Relaxed crystal structures

Cu2O (Pn-3m), relaxed in r2SCAN+U:
{"group": "Pn-3m", "origin": 2, "cell": {"a": 4.266}, "sites": [["Cu", "4b", 0, 0, 0], ["O", "2a", 0.25, 0.25, 0.25]]}

CuScO2 (P3m1), relaxed in r2SCAN+U:
{"group": "P3m1", "cell": {"a": 3.171, "c": 5.364}, "sites": [["Sc", "1a", 0, 0, 0], ["O", "1b", "1/3", "2/3", 0.1811], ["O", "1c", "2/3", "1/3", 0.7866], ["Cu", "1b", "1/3", "2/3", 0.54]]}

CuSc3O5 (Pbam), relaxed in r2SCAN+U:
{"group": "Pbam", "cell": {"a": 10.277, "b": 13.329, "c": 3.146}, "sites": [["Cu", "4g", 0.243, 0.3715, 0], ["Sc", "2a", 0, 0, 0], ["Sc", "2d", 0, 0.5, 0.5], ["Sc", "4g", 0.2279, 0.6175, 0], ["Sc", "4h", 0.0189, 0.2174, 0.5], ["O", "4g", 0.0734, 0.8555, 0], ["O", "4g", 0.1279, 0.4826, 0], ["O", "4g", 0.1495, 0.2397, 0], ["O", "4h", 0.0991, 0.6507, 0.5], ["O", "4h", 0.1254, 0.0641, 0.5]]}

CuSc3O5 (Pbam), relaxed in r2SCAN+U:
{"group": "Pbam", "cell": {"a": 10.062, "b": 13.089, "c": 3.094}, "sites": [["Cu", "4h", 0.2364, 0.3674, 0.5], ["Sc", "2a", 0, 0, 0], ["Sc", "2d", 0, 0.5, 0.5], ["Sc", "4g", 0.2298, 0.6186, 0], ["Sc", "4h", 0.0132, 0.2172, 0.5], ["O", "4g", 0.0901, 0.8576, 0], ["O", "4g", 0.1365, 0.4758, 0], ["O", "4g", 0.1481, 0.2458, 0], ["O", "4h", 0.1001, 0.6491, 0.5], ["O", "4h", 0.1233, 0.0658, 0.5]]}

Cu2O (Cmce), relaxed in r2SCAN+U:
{"group": "Cmce", "cell": {"a": 5.832, "b": 10.369, "c": 9.908}, "sites": [["Cu", "8f", 0, 0.1119, 0.1464], ["Cu", "8f", 0, 0.6628, 0.1028], ["Cu", "16g", 0.2418, 0.4122, 0.1086], ["O", "8f", 0, 0.5052, 0.192], ["O", "8f", 0, 0.8277, 0.0335]]}

Cu2O (Cmce), relaxed in r2SCAN+U:
{"group": "Cmce", "cell": {"a": 5.806, "b": 10.823, "c": 14.464}, "sites": [["Cu", "4a", 0, 0, 0], ["Cu", "4b", 0, 0.5, 0], ["Cu", "8c", 0.25, 0.25, 0], ["Cu", "8f", 0, 0.2745, 0.1734], ["Cu", "8f", 0, 0.8297, 0.156], ["Cu", "16g", 0.2341, 0.5829, 0.1562], ["O", "8f", 0, 0.3383, 0.0511], ["O", "8f", 0, -0.0062, 0.126], ["O", "8f", 0, 0.6773, 0.2111]]}

Cu2O (C2/m), relaxed in r2SCAN+U:
{"group": "C2/m", "cell": {"a": 10.425, "b": 5.839, "c": 15.323, "beta": 102.52}, "sites": [["Cu", "4i", 0.9204, 0, 0.0954], ["Cu", "4i", 0.3584, 0, 0.0691], ["Cu", "8j", 0.61, 0.2404, 0.0712], ["Cu", "4i", 0.4692, 0, 0.2367], ["Cu", "4i", 0.9264, 0, 0.26], ["Cu", "8j", 0.1748, 0.2369, 0.257], ["Cu", "4i", 0.3017, 0, 0.4057], ["Cu", "8j", 0.5524, 0.247, 0.4088], ["Cu", "4i", 0.8099, 0, 0.422], ["O", "4i", 0.5342, 0, 0.1268], ["O", "4i", 0.1797, 0, 0.0232], ["O", "4i", 0.0641, 0, 0.2022], ["O", "4i", 0.7719, 0, 0.2988], ["O", "4i", 0.4506, 0, 0.3574], ["O", "4i", 0.1532, 0, 0.4551]]}

CuSc3O5 (C2/c), relaxed in r2SCAN+U:
{"group": "C2/c", "cell": {"a": 3.967, "b": 10.533, "c": 10.159, "beta": 93.18}, "sites": [["Cu", "4e", 0, 0.0141, 0.25], ["Sc", "4e", 0, 0.7015, 0.25], ["Sc", "8f", 0.0085, 0.3603, 0.4402], ["O", "4e", 0, 0.2707, 0.25], ["O", "8f", 0.0063, 0.1983, 0.928], ["O", "8f", 0.117, 0.4567, 0.6237]]}
